Relaxed structures from a DFT study of an adatom of In on free-standing monolayer h-BN

They can include metastable forms and reference structures, such as a clean host or a free molecule. Learned potentials proposed many of the starting structures, and made any amorphous part.

A slab (B81InN81, charge -2, net moment 1 μB), relaxed in r2SCAN+rVV10:
163
Lattice="22.4948 0 0 -11.2474 19.4811 0 0 0 16" pbc="T T F"
B 0.009 0.007 6.444
B 2.504 0.004 6.419
B 5.004 0.004 6.426
B 7.504 0.004 6.427
B 10.005 0.004 6.427
B 12.505 0.004 6.426
B 15.006 0.004 6.424
B 17.505 0.004 6.417
B 20 0.006 6.436
N 0.007 1.45 6.4
N 2.506 1.447 6.418
N 5.005 1.447 6.426
N 7.505 1.447 6.427
N 10.005 1.447 6.426
N 12.504 1.447 6.426
N 15.004 1.447 6.424
N 17.503 1.448 6.42
N 20.002 1.449 6.408
B -1.242 2.168 6.414
B 1.254 2.168 6.413
B 3.753 2.168 6.425
B 6.254 2.168 6.427
B 8.755 2.168 6.426
B 11.255 2.168 6.426
B 13.756 2.168 6.426
B 16.256 2.168 6.426
B 18.755 2.168 6.418
N -1.243 3.613 6.413
N 1.257 3.613 6.414
N 3.756 3.612 6.423
N 6.255 3.612 6.426
N 8.755 3.612 6.425
N 11.255 3.612 6.425
N 13.754 3.612 6.425
N 16.254 3.612 6.424
N 18.753 3.612 6.419
B -2.492 4.332 6.421
B 0.006 4.332 6.419
B 2.504 4.332 6.422
B 5.004 4.333 6.425
B 7.504 4.333 6.425
B 10.005 4.333 6.424
B 12.505 4.333 6.424
B 15.005 4.332 6.425
B 17.505 4.332 6.424
N -2.492 5.777 6.423
N 0.007 5.777 6.421
N 2.506 5.777 6.422
N 5.005 5.777 6.423
N 7.505 5.777 6.423
N 10.005 5.777 6.422
N 12.504 5.777 6.422
N 15.004 5.777 6.424
N 17.503 5.777 6.424
B -3.741 6.497 6.424
B -1.243 6.497 6.423
B 1.256 6.497 6.423
B 3.755 6.498 6.423
B 6.255 6.498 6.422
B 8.755 6.498 6.421
B 11.255 6.498 6.421
B 13.755 6.498 6.423
B 16.254 6.497 6.424
N -3.742 7.942 6.424
N -1.243 7.942 6.424
N 1.256 7.942 6.423
N 3.756 7.942 6.422
N 6.255 7.941 6.42
N 8.755 7.941 6.419
N 11.254 7.941 6.419
N 13.754 7.941 6.421
N 16.254 7.941 6.423
B -4.991 8.662 6.423
B -2.492 8.662 6.424
B 0.007 8.662 6.423
B 2.506 8.663 6.422
B 5.005 8.663 6.42
B 7.505 8.664 6.418
B 10.005 8.664 6.418
B 12.504 8.663 6.419
B 15.004 8.663 6.421
N -4.992 10.106 6.422
N -2.492 10.106 6.423
N 0.007 10.106 6.423
N 2.506 10.106 6.421
N 5.005 10.106 6.418
N 7.505 10.106 6.415
N 10.005 10.106 6.415
N 12.504 10.106 6.417
N 15.004 10.106 6.42
B -6.241 10.828 6.421
B -3.742 10.827 6.423
B -1.243 10.827 6.423
B 1.256 10.828 6.422
B 3.756 10.828 6.42
B 6.255 10.829 6.416
B 8.755 10.829 6.414
B 11.254 10.829 6.415
B 13.754 10.828 6.418
N -6.241 12.27 6.421
N -3.742 12.27 6.423
N -1.243 12.27 6.423
N 1.256 12.271 6.422
N 3.756 12.271 6.418
N 6.255 12.27 6.414
N 8.755 12.271 6.41
N 11.254 12.271 6.412
N 13.754 12.27 6.416
B -7.492 12.993 6.419
B -4.992 12.992 6.423
B -2.493 12.992 6.424
B 0.007 12.992 6.423
B 2.507 12.993 6.421
B 5.006 12.993 6.416
B 7.505 12.994 6.411
B 10.004 12.995 6.411
B 12.504 12.994 6.414
N -7.491 14.435 6.418
N -4.992 14.435 6.423
N -2.492 14.435 6.424
N 0.007 14.435 6.424
N 2.506 14.435 6.421
N 5.005 14.435 6.415
N 7.505 14.435 6.404
N 10.005 14.435 6.403
N 12.504 14.435 6.408
B -8.743 15.158 6.415
B -6.243 15.157 6.422
B -3.743 15.157 6.425
B -1.243 15.157 6.425
B 1.257 15.157 6.423
B 3.757 15.157 6.419
B 6.257 15.158 6.412
B 8.755 15.159 6.401
B 11.254 15.159 6.406
N -8.741 16.599 6.413
N -6.241 16.599 6.423
N -3.742 16.599 6.426
N -1.243 16.599 6.425
N 1.257 16.599 6.424
N 3.756 16.599 6.42
N 6.255 16.599 6.408
N 8.753 16.598 6.39
N 11.255 16.599 6.399
B -9.993 17.322 6.415
B -7.494 17.321 6.421
B -4.993 17.321 6.426
B -2.493 17.321 6.426
B 0.008 17.321 6.425
B 2.508 17.321 6.423
B 5.008 17.321 6.418
B 7.507 17.321 6.408
B 10.004 17.318 6.436
N -9.989 18.764 6.411
N -7.491 18.764 6.419
N -4.992 18.764 6.426
N -2.492 18.764 6.427
N 0.007 18.764 6.426
N 2.506 18.764 6.424
N 5.006 18.764 6.418
N 7.505 18.764 6.406
N 10.004 18.764 6.455
In 10.137 18.707 9.61

A slab (B81InN81, charge -2, net moment 3 μB), relaxed in r2SCAN+rVV10:
163
Lattice="22.4948 0 0 -11.2474 19.4811 0 0 0 16" pbc="T T F"
B 0.01 0.005 6.414
B 2.504 0.003 6.389
B 5.004 0.003 6.402
B 7.504 0.003 6.407
B 10.005 0.003 6.409
B 12.506 0.003 6.408
B 15.007 0.003 6.404
B 17.507 0.003 6.391
B 20.001 0.005 6.416
N 0.008 1.449 6.374
N 2.507 1.447 6.39
N 5.006 1.447 6.401
N 7.506 1.447 6.406
N 10.005 1.447 6.408
N 12.505 1.447 6.408
N 15.005 1.447 6.404
N 17.504 1.447 6.393
N 20.003 1.449 6.376
B -1.242 2.166 6.388
B 1.255 2.166 6.388
B 3.753 2.167 6.401
B 6.254 2.167 6.405
B 8.755 2.168 6.408
B 11.256 2.168 6.409
B 13.757 2.167 6.407
B 16.258 2.167 6.404
B 18.756 2.166 6.391
N -1.242 3.612 6.389
N 1.257 3.612 6.392
N 3.756 3.612 6.401
N 6.256 3.612 6.406
N 8.756 3.612 6.407
N 11.255 3.612 6.408
N 13.755 3.612 6.408
N 16.254 3.612 6.404
N 18.753 3.612 6.395
B -2.491 4.33 6.4
B 0.007 4.33 6.399
B 2.505 4.331 6.402
B 5.004 4.332 6.405
B 7.505 4.333 6.408
B 10.005 4.333 6.409
B 12.506 4.333 6.409
B 15.007 4.332 6.408
B 17.506 4.331 6.404
N -2.492 5.777 6.404
N 0.008 5.777 6.403
N 2.507 5.777 6.405
N 5.006 5.776 6.407
N 7.506 5.776 6.408
N 10.005 5.776 6.409
N 12.505 5.776 6.41
N 15.005 5.776 6.409
N 17.504 5.777 6.407
B -3.74 6.496 6.408
B -1.242 6.496 6.406
B 1.256 6.496 6.406
B 3.755 6.497 6.407
B 6.255 6.498 6.409
B 8.755 6.498 6.409
B 11.256 6.498 6.41
B 13.756 6.498 6.411
B 16.256 6.497 6.41
N -3.741 7.941 6.41
N -1.242 7.941 6.409
N 1.257 7.941 6.408
N 3.756 7.941 6.409
N 6.256 7.941 6.409
N 8.756 7.941 6.41
N 11.255 7.941 6.411
N 13.755 7.941 6.411
N 16.254 7.941 6.411
B -4.99 8.662 6.411
B -2.491 8.662 6.41
B 0.007 8.662 6.41
B 2.506 8.662 6.41
B 5.006 8.663 6.41
B 7.506 8.664 6.411
B 10.005 8.664 6.411
B 12.505 8.664 6.412
B 15.005 8.663 6.412
N -4.991 10.106 6.412
N -2.492 10.106 6.411
N 0.008 10.106 6.41
N 2.507 10.106 6.41
N 5.006 10.106 6.41
N 7.506 10.106 6.41
N 10.005 10.106 6.411
N 12.505 10.106 6.412
N 15.005 10.106 6.412
B -6.241 10.828 6.412
B -3.741 10.827 6.412
B -1.242 10.827 6.411
B 1.257 10.827 6.411
B 3.757 10.828 6.411
B 6.256 10.829 6.411
B 8.756 10.83 6.411
B 11.255 10.83 6.411
B 13.755 10.829 6.412
N -6.24 12.27 6.411
N -3.741 12.27 6.411
N -1.242 12.27 6.411
N 1.257 12.27 6.411
N 3.756 12.27 6.411
N 6.256 12.27 6.409
N 8.756 12.27 6.408
N 11.255 12.27 6.408
N 13.755 12.27 6.41
B -7.491 12.993 6.411
B -4.992 12.992 6.412
B -2.492 12.992 6.411
B 0.008 12.992 6.411
B 2.508 12.992 6.411
B 5.007 12.993 6.41
B 7.507 12.995 6.407
B 10.005 12.996 6.408
B 12.504 12.995 6.408
N -7.49 14.434 6.407
N -4.991 14.434 6.41
N -2.492 14.434 6.411
N 0.008 14.434 6.411
N 2.507 14.434 6.41
N 5.006 14.434 6.406
N 7.505 14.434 6.398
N 10.005 14.435 6.398
N 12.505 14.434 6.399
B -8.742 15.158 6.403
B -6.242 15.157 6.408
B -3.742 15.156 6.411
B -1.242 15.156 6.411
B 1.258 15.156 6.411
B 3.758 15.157 6.408
B 6.258 15.158 6.403
B 8.756 15.16 6.395
B 11.255 15.16 6.395
N -8.74 16.599 6.392
N -6.241 16.599 6.405
N -3.741 16.599 6.409
N -1.242 16.599 6.41
N 1.257 16.599 6.409
N 3.757 16.599 6.405
N 6.256 16.599 6.392
N 8.755 16.598 6.38
N 11.256 16.598 6.38
B -9.992 17.322 6.391
B -7.494 17.321 6.401
B -4.993 17.32 6.407
B -2.492 17.32 6.41
B 0.008 17.32 6.41
B 2.509 17.32 6.408
B 5.009 17.321 6.401
B 7.508 17.322 6.392
B 10.005 17.318 6.419
N -9.989 18.763 6.375
N -7.49 18.763 6.394
N -4.991 18.763 6.405
N -2.492 18.763 6.408
N 0.008 18.763 6.409
N 2.507 18.763 6.406
N 5.006 18.763 6.395
N 7.505 18.763 6.377
N 10.005 18.764 6.429
In 10.009 18.775 9.626

A slab (B81InN81, charge -2, net moment 1 μB), relaxed in r2SCAN+rVV10:
163
Lattice="22.4948 0 0 -11.2474 19.4811 0 0 0 16" pbc="T T F"
N 0 1.436 6.384
N 2.499 1.434 6.398
N 4.998 1.434 6.408
N 7.498 1.434 6.414
N 9.997 1.434 6.418
N 12.497 1.434 6.421
N 14.996 1.434 6.421
N 17.496 1.434 6.416
N 19.995 1.435 6.403
B 1.247 2.155 6.397
B 3.746 2.154 6.407
B 6.247 2.155 6.412
B 8.747 2.155 6.417
B 11.248 2.155 6.42
B 13.748 2.155 6.422
B 16.249 2.154 6.422
B 18.747 2.154 6.414
B 21.245 2.154 6.404
N -1.25 3.599 6.405
N 1.249 3.6 6.4
N 3.749 3.599 6.407
N 6.248 3.599 6.412
N 8.748 3.599 6.416
N 11.247 3.599 6.42
N 13.747 3.599 6.423
N 16.246 3.599 6.422
N 18.746 3.599 6.416
B -0.001 4.318 6.409
B 2.497 4.319 6.408
B 4.997 4.319 6.411
B 7.497 4.32 6.415
B 9.998 4.32 6.418
B 12.498 4.32 6.422
B 14.998 4.319 6.423
B 17.498 4.319 6.422
B 19.996 4.318 6.417
N -2.5 5.764 6.419
N 0 5.764 6.413
N 2.499 5.764 6.412
N 4.998 5.764 6.413
N 7.498 5.764 6.415
N 9.997 5.764 6.418
N 12.497 5.764 6.421
N 14.997 5.764 6.424
N 17.496 5.764 6.423
B -1.25 6.484 6.418
B 1.248 6.484 6.415
B 3.748 6.484 6.414
B 6.247 6.485 6.415
B 8.747 6.485 6.417
B 11.248 6.485 6.42
B 13.748 6.485 6.423
B 16.247 6.484 6.424
B 18.746 6.484 6.423
N -3.749 7.928 6.423
N -1.25 7.928 6.42
N 1.249 7.928 6.417
N 3.749 7.928 6.416
N 6.248 7.928 6.416
N 8.748 7.928 6.418
N 11.247 7.928 6.42
N 13.747 7.928 6.423
N 16.246 7.928 6.424
B -2.5 8.649 6.422
B -0.001 8.649 6.42
B 2.498 8.649 6.418
B 4.998 8.65 6.417
B 14.997 8.65 6.424
B 17.496 8.649 6.424
B 7.498 8.65 6.417
B 9.997 8.651 6.419
B 12.497 8.65 6.422
N -4.999 10.093 6.424
N -2.5 10.093 6.423
N 0 10.093 6.421
N 2.499 10.093 6.419
N 4.998 10.093 6.417
N 7.498 10.093 6.417
N 9.997 10.093 6.419
N 12.497 10.093 6.421
N 14.997 10.093 6.423
B -3.749 10.814 6.423
B -1.25 10.814 6.422
B 1.249 10.814 6.42
B 3.749 10.815 6.419
B 6.248 10.816 6.417
B 8.748 10.816 6.417
B 11.247 10.816 6.42
B 13.747 10.815 6.422
B 16.246 10.815 6.423
N -6.249 12.257 6.422
N -3.749 12.257 6.423
N -1.25 12.257 6.422
N 1.249 12.257 6.421
N 3.748 12.257 6.419
N 6.248 12.257 6.416
N 8.748 12.258 6.414
N 11.247 12.258 6.417
N 13.747 12.257 6.42
B -4.999 12.979 6.422
B -2.5 12.979 6.422
B 0 12.979 6.421
B 2.499 12.979 6.42
B 4.999 12.98 6.417
B 7.498 12.981 6.414
B 9.997 12.982 6.416
B 12.496 12.981 6.418
B 14.996 12.98 6.421
N -7.498 14.422 6.418
N -4.999 14.422 6.421
N -2.5 14.422 6.421
N 0 14.422 6.421
N 2.499 14.422 6.42
N 4.998 14.422 6.415
N 7.497 14.422 6.405
N 9.997 14.422 6.407
N 12.497 14.422 6.412
B -6.25 15.144 6.419
B -3.75 15.143 6.421
B -1.25 15.143 6.421
B 1.25 15.144 6.421
B 3.75 15.144 6.418
B 6.249 15.145 6.411
B 8.748 15.146 6.403
B 11.246 15.146 6.41
B 13.745 15.145 6.415
N -8.748 16.586 6.406
N -6.249 16.586 6.415
N -3.749 16.586 6.419
N -1.25 16.586 6.42
N 1.249 16.586 6.421
N 3.749 16.586 6.417
N 6.248 16.586 6.405
N 8.746 16.585 6.388
N 11.248 16.586 6.4
B -7.501 17.309 6.411
B -5 17.308 6.417
B -2.5 17.308 6.419
B 0 17.308 6.421
B 2.501 17.308 6.42
B 5.001 17.308 6.415
B 7.499 17.308 6.405
B 9.996 17.305 6.431
B 12.495 17.309 6.406
N -9.997 18.751 6.39
N -7.498 18.751 6.403
N -4.999 18.751 6.414
N -2.5 18.751 6.418
N 0 18.751 6.42
N 2.499 18.751 6.42
N 4.998 18.751 6.413
N 7.497 18.751 6.398
N 9.997 18.751 6.444
B -11.245 19.475 6.428
B -8.751 19.472 6.4
B -6.251 19.472 6.41
B -3.75 19.472 6.416
B -1.25 19.472 6.419
B 1.251 19.472 6.421
B 3.751 19.472 6.42
B 6.251 19.472 6.411
B 8.745 19.474 6.428
In 10.088 18.713 9.616

A slab (B81InN81, charge -2, net moment 1 μB), relaxed in r2SCAN+rVV10:
163
Lattice="22.4948 0 0 -11.2474 19.4811 0 0 0 16" pbc="T T F"
B 0.011 0.004 6.423
B 2.504 0.002 6.394
B 5.004 0.002 6.407
B 7.504 0.002 6.415
B 10.005 0.003 6.418
B 12.506 0.002 6.419
B 15.006 0.002 6.415
B 17.506 0.002 6.402
B 19.999 0.004 6.428
N 0.008 1.447 6.391
N 2.507 1.446 6.398
N 5.006 1.446 6.408
N 7.505 1.446 6.415
N 10.005 1.446 6.418
N 12.505 1.446 6.419
N 15.004 1.446 6.414
N 17.503 1.446 6.403
N 20.002 1.448 6.389
B -1.243 2.166 6.401
B 1.255 2.166 6.401
B 3.754 2.166 6.408
B 6.254 2.167 6.414
B 8.755 2.167 6.418
B 11.255 2.167 6.42
B 13.756 2.167 6.418
B 16.256 2.166 6.413
B 18.755 2.166 6.402
N -1.242 3.611 6.402
N 1.257 3.611 6.405
N 3.756 3.611 6.411
N 6.256 3.611 6.416
N 8.755 3.611 6.419
N 11.255 3.611 6.421
N 13.754 3.611 6.419
N 16.254 3.611 6.415
N 18.753 3.611 6.405
B -2.492 4.33 6.41
B 0.006 4.33 6.41
B 2.505 4.331 6.413
B 5.005 4.331 6.417
B 7.505 4.332 6.419
B 10.005 4.332 6.421
B 12.505 4.332 6.421
B 15.005 4.331 6.419
B 17.505 4.331 6.414
N -2.492 5.776 6.415
N 0.007 5.776 6.415
N 2.506 5.776 6.417
N 5.006 5.775 6.42
N 7.505 5.775 6.422
N 10.005 5.775 6.423
N 12.505 5.775 6.423
N 15.004 5.775 6.421
N 17.503 5.776 6.418
B -3.741 6.496 6.419
B -1.243 6.496 6.418
B 1.256 6.496 6.419
B 3.755 6.496 6.421
B 6.255 6.497 6.423
B 8.755 6.497 6.424
B 11.255 6.497 6.424
B 13.755 6.497 6.423
B 16.254 6.496 6.421
N -3.742 7.94 6.422
N -1.242 7.94 6.421
N 1.257 7.94 6.422
N 3.756 7.94 6.424
N 6.256 7.94 6.426
N 8.755 7.94 6.427
N 11.255 7.94 6.426
N 13.754 7.94 6.425
N 16.254 7.94 6.423
B -4.991 8.661 6.423
B -2.492 8.661 6.422
B 0.007 8.661 6.423
B 2.506 8.661 6.425
B 5.006 8.662 6.427
B 7.505 8.663 6.428
B 10.005 8.663 6.428
B 12.505 8.663 6.426
B 15.004 8.662 6.425
N -4.991 10.105 6.424
N -2.492 10.105 6.423
N 0.007 10.105 6.425
N 2.506 10.105 6.427
N 5.006 10.105 6.429
N 7.505 10.105 6.43
N 10.005 10.105 6.429
N 12.505 10.105 6.427
N 15.004 10.105 6.425
B -6.241 10.827 6.424
B -3.742 10.826 6.423
B -1.242 10.826 6.424
B 1.257 10.826 6.426
B 3.757 10.827 6.428
B 6.256 10.828 6.43
B 8.755 10.828 6.43
B 11.255 10.828 6.428
B 13.754 10.827 6.425
N -6.241 12.269 6.422
N -3.742 12.269 6.422
N -1.242 12.269 6.424
N 1.257 12.269 6.426
N 3.756 12.269 6.428
N 6.256 12.269 6.429
N 8.755 12.269 6.428
N 11.255 12.269 6.425
N 13.754 12.269 6.423
B -7.492 12.992 6.421
B -4.992 12.991 6.421
B -2.492 12.991 6.423
B 0.007 12.991 6.425
B 2.507 12.991 6.427
B 5.007 12.992 6.428
B 7.506 12.993 6.428
B 10.005 12.994 6.427
B 12.504 12.993 6.422
N -7.491 14.434 6.416
N -4.991 14.433 6.419
N -2.492 14.433 6.421
N 0.007 14.433 6.424
N 2.506 14.433 6.425
N 5.006 14.434 6.425
N 7.505 14.434 6.421
N 10.005 14.434 6.419
N 12.505 14.434 6.413
B -8.742 15.157 6.413
B -6.242 15.156 6.416
B -3.742 15.155 6.419
B -1.242 15.155 6.422
B 1.258 15.155 6.424
B 3.758 15.156 6.424
B 6.257 15.157 6.422
B 8.756 15.158 6.417
B 11.254 15.158 6.412
N -8.74 16.598 6.4
N -6.241 16.598 6.41
N -3.742 16.598 6.416
N -1.242 16.598 6.42
N 1.257 16.598 6.422
N 3.756 16.598 6.42
N 6.256 16.598 6.411
N 8.755 16.598 6.405
N 11.255 16.598 6.396
B -9.992 17.321 6.399
B -7.493 17.32 6.405
B -4.993 17.319 6.413
B -2.493 17.319 6.418
B 0.008 17.319 6.421
B 2.508 17.319 6.42
B 5.008 17.32 6.415
B 7.507 17.321 6.408
B 10.005 17.317 6.427
N -9.989 18.762 6.379
N -7.491 18.762 6.397
N -4.991 18.762 6.411
N -2.492 18.762 6.417
N 0.007 18.762 6.419
N 2.507 18.762 6.418
N 5.006 18.762 6.407
N 7.504 18.762 6.388
N 10.005 18.763 6.441
In 10.011 18.899 9.621

A slab (B81InN81, charge +1), relaxed in HSE06:
163
Lattice="22.4557 0 0 -11.2278 19.4472 0 0 0 16" pbc="T T F"
B 2.508 0.014 6.747
B 4.994 0.008 6.704
B 7.484 0.006 6.709
B 9.976 0.005 6.741
N -0.006 1.445 6.736
N 2.49 1.444 6.726
N 4.986 1.445 6.709
N 7.48 1.445 6.724
B 1.248 2.174 6.715
B 3.746 2.171 6.708
B 6.238 2.168 6.717
B 8.73 2.166 6.75
B 21.195 2.174 6.742
N -1.255 3.604 6.723
N 1.242 3.604 6.699
N 3.738 3.605 6.7
N 6.233 3.606 6.725
B -0.006 4.33 6.7
B 2.493 4.33 6.693
B 4.989 4.328 6.712
B 19.95 4.33 6.731
N -2.502 5.765 6.715
N -0.006 5.764 6.688
N 2.49 5.765 6.689
N 4.985 5.766 6.717
B -1.255 6.488 6.694
B 1.242 6.488 6.684
B 3.739 6.488 6.702
B 6.234 6.486 6.742
B 18.704 6.488 6.725
N -3.75 7.926 6.709
N -1.254 7.925 6.686
N 1.242 7.926 6.683
N 3.737 7.926 6.708
N 16.211 7.926 6.746
B -2.502 8.647 6.692
B -0.006 8.647 6.682
B 2.49 8.647 6.696
B 4.985 8.646 6.731
B 17.458 8.646 6.718
N -4.998 10.087 6.703
N -2.502 10.087 6.687
N -0.006 10.087 6.684
N 2.489 10.087 6.702
N 4.984 10.087 6.738
N 14.963 10.086 6.738
B -3.749 10.807 6.69
B -1.254 10.807 6.684
B 1.241 10.807 6.694
B 3.736 10.807 6.722
B 16.212 10.804 6.711
N -6.245 12.247 6.698
N -3.75 12.248 6.686
N -1.254 12.248 6.686
N 1.242 12.248 6.701
N 3.737 12.248 6.729
N 13.716 12.246 6.738
B -4.996 12.966 6.686
B -2.501 12.968 6.684
B -0.006 12.968 6.694
B 2.488 12.968 6.718
B 4.983 12.966 6.744
B 14.966 12.962 6.71
N -7.493 14.408 6.702
N -4.998 14.409 6.681
N -2.502 14.409 6.685
N -0.006 14.409 6.702
N 2.489 14.41 6.728
N 4.985 14.41 6.746
B -6.24 15.127 6.685
B -3.747 15.129 6.682
B -1.253 15.13 6.696
B 1.24 15.13 6.721
B 3.734 15.129 6.741
B 13.722 15.119 6.723
N -8.738 16.569 6.721
N -6.244 16.571 6.687
N -3.749 16.571 6.686
N -1.254 16.57 6.707
N 1.241 16.57 6.736
B -9.971 17.28 6.746
B -7.48 17.29 6.703
B -4.99 17.291 6.687
B -2.499 17.291 6.7
B -0.006 17.291 6.73
N -7.491 18.732 6.72
N -4.995 18.732 6.696
N -2.501 18.731 6.715
N -0.006 18.731 6.749
B -0.006 0.022 6.753
B 12.467 0.005 6.77
B 14.959 0.006 6.776
B 17.449 0.008 6.774
B 19.936 0.015 6.796
N 9.974 1.445 6.761
N 12.469 1.445 6.79
N 14.963 1.445 6.791
N 17.458 1.445 6.782
N 19.953 1.444 6.778
B 11.221 2.166 6.786
B 13.713 2.166 6.799
B 16.205 2.168 6.788
B 18.697 2.171 6.772
N 8.727 3.605 6.767
N 11.221 3.605 6.802
N 13.716 3.605 6.81
N 16.21 3.606 6.79
N 18.705 3.605 6.759
B 7.482 4.327 6.75
B 9.975 4.326 6.791
B 12.468 4.326 6.81
B 14.961 4.327 6.799
B 17.454 4.329 6.768
N 7.48 5.766 6.762
N 9.974 5.765 6.801
N 12.469 5.765 6.813
N 14.963 5.766 6.792
N 17.458 5.766 6.754
B 8.728 6.485 6.785
B 11.221 6.485 6.808
B 13.715 6.485 6.798
B 16.209 6.487 6.764
N 6.232 7.926 6.75
N 8.727 7.926 6.791
N 11.221 7.926 6.805
N 13.716 7.926 6.785
B 7.479 8.644 6.773
B 9.974 8.643 6.798
B 12.469 8.643 6.791
B 14.963 8.644 6.756
N 7.479 10.086 6.775
N 9.974 10.086 6.794
N 12.469 10.086 6.778
B 6.231 10.804 6.757
B 8.726 10.802 6.783
B 11.222 10.8 6.784
B 13.717 10.801 6.75
N 6.232 12.248 6.758
N 8.727 12.247 6.779
N 11.222 12.246 6.779
B 7.477 12.962 6.765
B 9.973 12.957 6.78
B 12.47 12.957 6.758
N 7.48 14.408 6.759
N 9.975 14.408 6.786
N 12.469 14.407 6.763
B 6.227 15.127 6.75
B 8.721 15.119 6.765
B 11.222 15.107 6.79
N 3.736 16.571 6.752
N 6.232 16.571 6.753
N 8.725 16.569 6.764
N 11.222 16.572 6.834
B 2.486 17.291 6.752
B 4.978 17.291 6.756
B 7.467 17.291 6.761
B 9.958 17.28 6.77
N -9.988 18.73 6.812
N 2.488 18.731 6.77
N 4.983 18.732 6.768
N 7.478 18.732 6.782
N 9.977 18.73 6.84
In 11.241 18.029 9.319

A slab (B81InN81, net moment 1 μB), relaxed in HSE06:
163
Lattice="22.4557 0 0 -11.2278 19.4472 0 0 0 16" pbc="T T F"
N -0.006 1.439 6.326
N 14.964 1.437 6.331
N 17.459 1.437 6.315
N 19.955 1.438 6.313
B 1.24 2.159 6.35
B 13.717 2.158 6.344
B 16.212 2.158 6.325
B 18.707 2.158 6.317
B 21.201 2.159 6.322
N -1.254 3.598 6.327
N 1.242 3.598 6.35
N 13.717 3.598 6.349
N 16.212 3.598 6.332
N 18.707 3.598 6.323
B -0.006 4.318 6.342
B 14.965 4.318 6.343
B 17.46 4.318 6.331
B 19.955 4.319 6.329
N -2.501 5.759 6.338
N -0.006 5.759 6.348
N 14.965 5.759 6.347
N 17.46 5.759 6.339
B -1.254 6.479 6.346
B 16.212 6.479 6.345
B 18.707 6.479 6.342
N -3.748 7.92 6.348
N 16.212 7.92 6.348
B 14.965 8.64 6.35
B 17.46 8.64 6.349
N 9.975 10.08 6.349
N 12.47 10.08 6.347
N 14.965 10.08 6.347
B 3.737 10.801 6.35
B 6.232 10.801 6.346
B 8.727 10.8 6.344
B 11.222 10.8 6.344
B 13.717 10.801 6.344
B 16.212 10.801 6.348
N -6.243 12.241 6.345
N 1.242 12.241 6.35
N 3.737 12.241 6.341
N 6.232 12.241 6.334
N 8.727 12.241 6.333
N 11.222 12.241 6.336
N 13.717 12.241 6.338
B -4.996 12.961 6.349
B 2.489 12.961 6.343
B 4.984 12.961 6.332
B 7.479 12.961 6.328
B 9.975 12.961 6.331
B 12.47 12.961 6.335
B 14.965 12.961 6.339
N -7.491 14.402 6.334
N -4.996 14.402 6.348
N 2.489 14.402 6.337
N 4.984 14.402 6.323
N 7.48 14.402 6.319
N 9.975 14.402 6.326
N 12.47 14.402 6.331
B -6.243 15.122 6.344
B 1.242 15.122 6.343
B 3.737 15.122 6.327
B 6.232 15.122 6.317
B 8.727 15.122 6.319
B 11.223 15.12 6.332
B 13.718 15.121 6.331
N -8.737 16.562 6.328
N -6.243 16.563 6.347
N 1.242 16.563 6.342
N 3.737 16.563 6.323
N 6.232 16.563 6.311
N 8.727 16.563 6.314
N 11.222 16.563 6.343
B -7.49 17.282 6.348
B 2.489 17.283 6.333
B 4.984 17.283 6.315
B 7.479 17.284 6.31
B 9.973 17.283 6.325
N 2.489 18.724 6.334
N 4.984 18.724 6.315
N 7.479 18.724 6.307
N 9.974 18.724 6.324
B 1.242 19.444 6.347
B 3.737 19.444 6.326
B 6.231 19.444 6.312
B 8.726 19.445 6.314
B 2.493 -0.002 6.37
B 22.446 0.001 6.351
N 2.489 1.437 6.369
N 4.984 1.437 6.376
N 7.48 1.437 6.377
N 9.975 1.437 6.37
N 12.47 1.437 6.352
B 3.738 2.158 6.373
B 6.233 2.158 6.379
B 8.727 2.158 6.376
B 11.222 2.158 6.364
N 3.737 3.598 6.372
N 6.232 3.598 6.381
N 8.727 3.598 6.379
N 11.222 3.598 6.367
B 2.489 4.319 6.363
B 4.985 4.319 6.377
B 7.48 4.318 6.381
B 9.975 4.318 6.374
B 12.47 4.318 6.36
N 2.489 5.759 6.364
N 4.984 5.759 6.375
N 7.479 5.759 6.378
N 9.975 5.759 6.373
N 12.47 5.759 6.361
B 1.241 6.479 6.357
B 3.737 6.479 6.369
B 6.232 6.479 6.374
B 8.727 6.479 6.373
B 11.222 6.479 6.365
B 13.717 6.479 6.354
N -1.253 7.92 6.352
N 1.242 7.92 6.359
N 3.737 7.92 6.365
N 6.232 7.92 6.367
N 8.727 7.92 6.365
N 11.222 7.92 6.36
N 13.717 7.92 6.353
B -2.501 8.64 6.352
B -0.006 8.64 6.356
B 2.489 8.64 6.36
B 4.984 8.64 6.362
B 7.48 8.64 6.361
B 9.975 8.64 6.358
B 12.47 8.64 6.354
N -4.996 10.08 6.35
N -2.501 10.08 6.354
N -0.006 10.08 6.356
N 2.489 10.08 6.355
N 4.984 10.08 6.353
N 7.479 10.08 6.35
B -3.748 10.801 6.353
B -1.253 10.801 6.355
B 1.242 10.801 6.354
N -3.748 12.241 6.353
N -1.253 12.241 6.355
B -2.501 12.961 6.355
B -0.006 12.961 6.352
N -2.501 14.402 6.355
N -0.006 14.402 6.35
B -3.748 15.122 6.354
B -1.253 15.122 6.354
N -3.748 16.563 6.358
N -1.253 16.563 6.356
B -4.996 17.283 6.358
B -2.501 17.283 6.361
B -0.006 17.283 6.351
B 12.472 17.278 6.355
N -9.987 18.723 6.391
N -7.491 18.724 6.362
N -4.996 18.724 6.365
N -2.501 18.724 6.366
N -0.006 18.724 6.355
B -6.242 19.444 6.368
B -3.748 19.444 6.37
B -1.253 19.444 6.364
In -10.269 18.543 9.693
